Relaxed point defects in Hf2CN4 (P-3m1)

Each is one defect in a periodic cell, named by the atoms that it adds and removes. Nearby atoms may have rearranged, and its site needn't be the most stable one. Unless it was free, the lattice is the bulk crystal's, which may come from another functional.

One interstitial Hf atom (C9Hf19N36, charge +3, atomic moments summing to 0.8 μB), loosely relaxed in r2SCAN:
64
Lattice="5.272 -3.0438 -8.0402 0 6.0876 -8.0402 5.272 3.0438 8.0402" pbc="T T T"
N 6.888 3.971 -12.853
Hf 4.799 2.756 -12.084
N 6.685 1.916 -11.219
N 5.001 4.829 -11.23
Hf 7.011 4.05 -10.692
N 3.663 2.099 -10.558
Hf 5.354 0.808 -10.034
Hf 3.384 4.217 -10.042
N 5.647 3.301 -8.943
C 8.582 2.876 -8.244
C 6.793 6.009 -8.241
C 5.456 3.167 -7.752
N 5.834 -2.673 -7.179
N 8.426 2.795 -7.035
N 6.644 5.922 -7.031
N 3.536 0.177 -6.75
N 1.933 2.983 -6.76
N 7.097 0.006 -6.683
N 3.548 6.132 -6.692
N 5.247 3.03 -6.542
Hf 8.493 4.909 -6.185
Hf 5.285 -0.954 -5.574
Hf 1.827 5.045 -5.578
N 10.367 4.245 -5.459
N 8.865 6.854 -5.448
Hf 3.537 2.037 -5.305
Hf 7.047 2.034 -5.273
Hf 5.291 5.085 -5.274
N 8.85 1.047 -4.853
N 7.201 4.159 -4.854
N 5.323 7.142 -4.858
N 1.734 0.998 -4.841
N 5.298 0.953 -4.816
N 3.47 4.112 -4.805
N 7.031 2.072 -3.168
N 5.301 5.053 -3.178
N 3.533 2.032 -3.144
Hf 1.765 1.015 -2.79
Hf 5.271 0.963 -2.736
Hf 8.807 1.025 -2.729
Hf 3.469 4.075 -2.723
Hf 7.057 4.082 -2.684
Hf 5.292 7.114 -2.734
N 6.974 -0.011 -1.417
N 3.466 6.04 -1.418
N 5.333 3.098 -1.232
N 3.58 0.124 -1.1
N 8.803 2.706 -1.105
N 1.914 3.053 -1.091
N 6.756 6.242 -1.118
C 0.289 0.183 -0.301
C 5.329 3.088 0.002
C 3.571 0.108 0.131
C 1.895 3.047 0.14
C 8.778 2.957 0.095
C 6.962 6.112 0.084
N 5.327 3.08 1.238
Hf 7.095 1.995 2.697
Hf 5.285 5.14 2.706
Hf 3.51 2.027 2.765
N 7.234 1.944 4.843
N 3.485 2.009 4.836
N 5.306 5.279 4.854
N 5.304 3.045 6.536

N in place of one Hf atom (C9Hf17N37, charge -5), loosely relaxed in r2SCAN:
63
Lattice="5.272 -3.0438 -8.0402 0 6.0876 -8.0402 5.272 3.0438 8.0402" pbc="T T T"
N 5.33 2.568 -14.917
N 7.124 4.006 -13.084
N 3.572 4.125 -12.957
N 5.366 0.926 -12.807
Hf 6.799 4.107 -11.055
Hf 5.391 1.072 -10.719
Hf 3.508 4.021 -10.742
N 5.28 3.17 -9.401
C 5.468 3.259 -8.181
C 3.434 5.875 -8.076
N 5.648 3.339 -6.985
N 7.423 0.297 -6.865
N 3.581 5.842 -6.864
N 6.973 6.296 -6.903
N 3.145 0.191 -6.823
N 1.708 2.898 -6.766
N 8.914 3.017 -6.72
Hf 7.159 2.146 -5.352
Hf 5.273 5.009 -5.347
Hf 1.779 5.065 -5.33
Hf 3.458 1.837 -5.247
Hf 9.007 5.163 -5.178
N 5.374 1.417 -4.917
N 3.531 3.922 -4.926
N 7.15 4.185 -4.886
N 5.149 7.038 -4.924
N 1.626 0.893 -4.767
N 8.848 1.039 -4.76
N 3.977 -0.739 -4.291
N 5.127 -0.83 -3.411
N 7.137 2.108 -3.158
N 5.247 5.018 -3.204
N 3.429 1.926 -3.117
N 8.834 4.981 -3.054
N 1.92 5.141 -3.139
Hf 5.343 1.14 -2.852
Hf 5.105 7.035 -2.756
Hf 1.706 0.845 -2.679
Hf 8.82 1.044 -2.656
Hf 3.52 3.984 -2.744
Hf 7.071 4.098 -2.727
N 3.292 -0.183 -1.254
N 6.803 0.017 -1.309
N 8.796 2.932 -1.18
N 5.251 2.994 -1.244
N 1.78 3.189 -1.24
N 7.11 5.93 -1.175
N 3.822 5.993 -1.12
C 6.885 0.117 -0.081
C 5.243 3.008 -0.012
C 8.617 3.078 0.029
C 1.955 3.264 -0.019
C 7.04 5.931 0.049
C 5.261 8.874 -0.025
C 3.734 6.031 0.093
N 5.238 3.033 1.214
Hf 6.963 1.963 2.73
Hf 3.459 2.08 2.713
Hf 5.285 5.066 2.784
N 6.867 1.869 4.907
N 3.386 2.036 4.896
N 5.312 5.08 4.982
N 5.195 2.983 6.794

N in place of one Hf atom (C9Hf17N37, charge -4, atomic moments summing to 0.7 μB), loosely relaxed in r2SCAN:
63
Lattice="5.272 -3.0438 -8.0402 0 6.0876 -8.0402 5.272 3.0438 8.0402" pbc="T T T"
N 5.317 2.57 -14.928
N 7.088 3.976 -13.047
N 3.589 4.13 -12.934
N 5.319 0.95 -12.811
Hf 6.86 4.082 -11.022
Hf 5.337 1.021 -10.7
Hf 3.453 4.063 -10.713
N 5.275 3.157 -9.381
C 5.431 3.245 -8.158
C 3.424 5.918 -8.053
N 5.581 3.322 -6.954
N 7.428 0.255 -6.872
N 7.049 6.255 -6.883
N 3.167 0.185 -6.837
N 1.684 2.931 -6.781
N 3.572 5.911 -6.839
N 8.891 3.01 -6.746
Hf 3.484 1.854 -5.25
Hf 7.168 2.126 -5.348
Hf 1.772 5.036 -5.345
Hf 5.269 5.009 -5.343
Hf 8.944 5.165 -5.237
N 5.389 1.395 -4.902
N 3.519 3.931 -4.916
N 7.129 4.173 -4.883
N 5.175 7.047 -4.921
N 1.643 0.925 -4.779
N 8.849 1.001 -4.778
N 4.006 -0.743 -4.263
N 5.137 -0.878 -3.353
N 5.258 5.004 -3.204
N 1.846 5.087 -3.153
N 3.468 1.941 -3.112
N 7.169 2.114 -3.141
N 8.853 5.051 -3.102
Hf 5.362 1.14 -2.843
Hf 1.715 0.892 -2.678
Hf 8.832 1.017 -2.67
Hf 3.509 3.992 -2.732
Hf 7.09 4.114 -2.727
Hf 5.132 7.03 -2.747
N 6.845 0.028 -1.293
N 3.277 -0.165 -1.23
N 5.269 2.994 -1.24
N 8.855 3.047 -1.205
N 1.776 3.124 -1.245
N 3.757 5.961 -1.151
N 7.071 5.971 -1.193
C 6.943 0.1 -0.064
C 5.271 3.003 -0.008
C 8.658 3.136 0.011
C 1.955 3.208 -0.023
C 7.009 5.968 0.035
C 5.253 8.882 -0.036
C 3.688 6.01 0.066
N 5.275 3.02 1.218
Hf 3.448 2.035 2.691
Hf 6.975 1.987 2.718
Hf 5.274 5.061 2.766
N 6.863 1.906 4.892
N 3.407 2.016 4.887
N 5.303 5.068 4.949
N 5.192 2.996 6.784

Hf in place of one N atom (C9Hf19N35, charge +7), loosely relaxed in r2SCAN:
63
Lattice="5.272 -3.0438 -8.0402 0 6.0876 -8.0402 5.272 3.0438 8.0402" pbc="T T T"
N 5.274 3.041 -14.881
N 5.273 1.015 -12.931
N 3.659 4.139 -12.797
N 6.869 4.148 -12.795
Hf 5.283 0.952 -10.829
Hf 7.214 3.948 -10.769
Hf 3.331 3.953 -10.765
N 5.287 3.446 -9.394
C 5.273 2.825 -8.277
C 1.772 3.051 -8.021
C 8.758 3.06 -8.014
Hf 5.262 5.079 -7.949
N 5.261 2.681 -7.069
N 3.176 6.274 -7.079
N 7.311 6.255 -7.035
N 3.508 0.002 -6.844
N 7.03 -0.003 -6.84
N 1.75 3.037 -6.797
N 8.785 3.048 -6.79
Hf 5.265 -1.018 -5.706
Hf 3.5 1.984 -5.372
Hf 7.053 1.98 -5.351
Hf 1.711 5.081 -5.37
Hf 8.836 5.073 -5.348
N 3.549 4.086 -5.055
N 7.019 4.062 -4.968
N 5.265 7.082 -5.009
N 1.762 1.014 -4.894
N 8.788 1.015 -4.892
Hf 5.286 5.077 -4.917
N 5.271 0.846 -4.765
N 3.5 2.099 -3.208
N 7.052 2.067 -3.18
N 1.81 5.022 -3.207
N 8.77 5.027 -3.169
N 5.274 5.073 -2.952
Hf 8.842 1.043 -2.784
Hf 1.714 1.051 -2.803
Hf 5.268 1.227 -2.733
Hf 7.085 4.026 -2.558
Hf 3.472 4.036 -2.525
Hf 5.269 7.162 -2.546
N 3.865 -0.188 -1.356
N 6.707 -0.194 -1.339
N 8.793 3.023 -1.264
N 1.754 3.051 -1.26
N 5.266 2.982 -1.211
N 3.455 6.116 -1.21
N 7.07 6.113 -1.217
C 3.311 0.119 -0.244
C 7.216 0.105 -0.209
C 1.759 3.048 -0.031
C 5.274 3.02 0.025
C 8.782 3.037 -0.036
N 5.279 3.053 1.249
Hf 5.274 5.071 2.598
Hf 3.481 2.067 2.683
Hf 7.059 2.065 2.682
N 3.568 2.02 4.844
N 5.279 5.068 4.782
N 6.975 2.026 4.856
N 5.247 3.044 6.78
C 5.26 3.037 8.008

Hf in place of one N atom (C9Hf19N35, charge -3), loosely relaxed in r2SCAN:
63
Lattice="5.272 -3.0438 -8.0402 0 6.0876 -8.0402 5.272 3.0438 8.0402" pbc="T T T"
N 5.245 1.161 -13.28
N 6.97 4.106 -12.904
N 3.566 4.168 -12.877
Hf 7.076 3.955 -10.769
Hf 5.266 1.029 -10.727
Hf 3.462 4.049 -10.722
N 5.3 4.971 -10.596
N 5.294 2.537 -9.099
C 7.024 0.039 -8.1
C 3.519 0.072 -8.097
C 5.306 2.746 -7.906
C 3.38 6.126 -7.907
C 5.27 -2.231 -7.79
N 8.945 3.192 -7.116
N 1.729 3.485 -7.141
N 3.495 0.203 -6.878
N 7.062 0.177 -6.882
N 5.312 2.973 -6.69
N 3.62 6.095 -6.689
N 6.938 6.071 -6.645
Hf 5.281 -1.225 -5.981
Hf 1.888 5.093 -5.362
Hf 3.573 1.911 -5.27
Hf 6.986 1.916 -5.279
Hf 5.29 4.996 -5.301
Hf 8.673 5.156 -5.271
N 1.7 1.049 -4.928
N 8.8 0.994 -4.874
N 3.536 3.953 -4.855
N 5.282 0.809 -4.812
N 7.052 3.963 -4.835
N 5.265 7.016 -4.746
N 1.694 4.984 -3.295
N 8.852 5.071 -3.237
N 3.499 1.914 -3.129
N 7.046 1.943 -3.128
N 5.275 4.916 -3.122
Hf 5.284 0.933 -2.706
Hf 3.465 4 -2.687
Hf 7.079 4.022 -2.669
Hf 1.66 1.019 -2.614
Hf 8.852 1 -2.589
Hf 5.266 6.908 -2.536
N 3.237 5.77 -1.429
N 7.265 5.831 -1.419
N 1.737 2.983 -1.285
N 8.79 3.022 -1.281
N 5.257 2.921 -1.168
N 3.19 0.058 -1.066
N 7.389 0.212 -1.006
C 3.773 6.363 -0.401
C 6.777 6.494 -0.409
C 5.251 2.922 0.057
C 7.199 0.097 0.183
Hf 5.221 7.707 0.485
N 5.247 2.931 1.29
Hf 5.219 5.089 2.638
Hf 3.551 1.989 2.813
Hf 6.975 2.022 2.818
N 5.252 5.167 4.752
N 6.952 2.051 4.936
N 3.549 2.013 4.962
N 5.263 3.414 7.002

Hf in place of one N atom (C9Hf19N35, charge +6, atomic moments summing to 0.7 μB), loosely relaxed in r2SCAN:
63
Lattice="5.272 -3.0438 -8.0402 0 6.0876 -8.0402 5.272 3.0438 8.0402" pbc="T T T"
N 5.279 3.047 -14.893
N 5.268 1.01 -12.929
N 3.664 4.14 -12.802
N 6.875 4.146 -12.796
Hf 5.269 0.952 -10.816
Hf 3.345 3.959 -10.757
Hf 7.198 3.959 -10.76
N 5.284 3.382 -9.403
C 5.263 2.834 -8.248
C 1.789 3.062 -8.026
C 8.749 3.065 -8.034
Hf 5.281 5.088 -8.046
N 5.247 2.791 -7.025
N 3.29 6.196 -7.022
N 7.251 6.222 -7.01
N 3.515 0.001 -6.851
N 7.031 -0.003 -6.854
N 1.754 3.043 -6.8
N 8.776 3.053 -6.808
Hf 5.273 -1.018 -5.703
Hf 3.497 1.987 -5.346
Hf 7.053 1.987 -5.345
Hf 1.712 5.074 -5.343
Hf 8.831 5.069 -5.343
Hf 5.267 5.075 -5.006
N 1.758 1.013 -4.887
N 8.789 1.018 -4.893
N 3.51 4.059 -4.922
N 7.025 4.06 -4.925
N 5.268 7.107 -4.93
N 5.275 0.848 -4.766
N 3.501 2.058 -3.185
N 7.045 2.059 -3.185
N 1.77 5.039 -3.185
N 8.772 5.04 -3.177
N 5.272 5.072 -2.99
Hf 1.711 1.044 -2.779
Hf 8.834 1.047 -2.777
Hf 5.272 1.206 -2.724
Hf 3.476 4.04 -2.614
Hf 7.064 4.039 -2.61
Hf 5.27 7.144 -2.613
N 3.805 -0.155 -1.36
N 6.77 -0.154 -1.356
N 1.748 3.042 -1.275
N 8.795 3.026 -1.272
N 5.269 2.961 -1.225
N 3.446 6.123 -1.229
N 7.101 6.127 -1.22
C 3.319 0.105 -0.206
C 7.232 0.118 -0.196
C 1.759 3.045 -0.047
C 5.272 3.005 0.009
C 8.785 3.039 -0.044
N 5.275 3.043 1.235
Hf 5.277 5.069 2.604
Hf 3.487 2.066 2.698
Hf 7.056 2.063 2.698
N 5.275 5.066 4.786
N 3.55 2.031 4.852
N 6.996 2.03 4.862
N 5.256 3.047 6.767
C 5.267 3.039 7.994
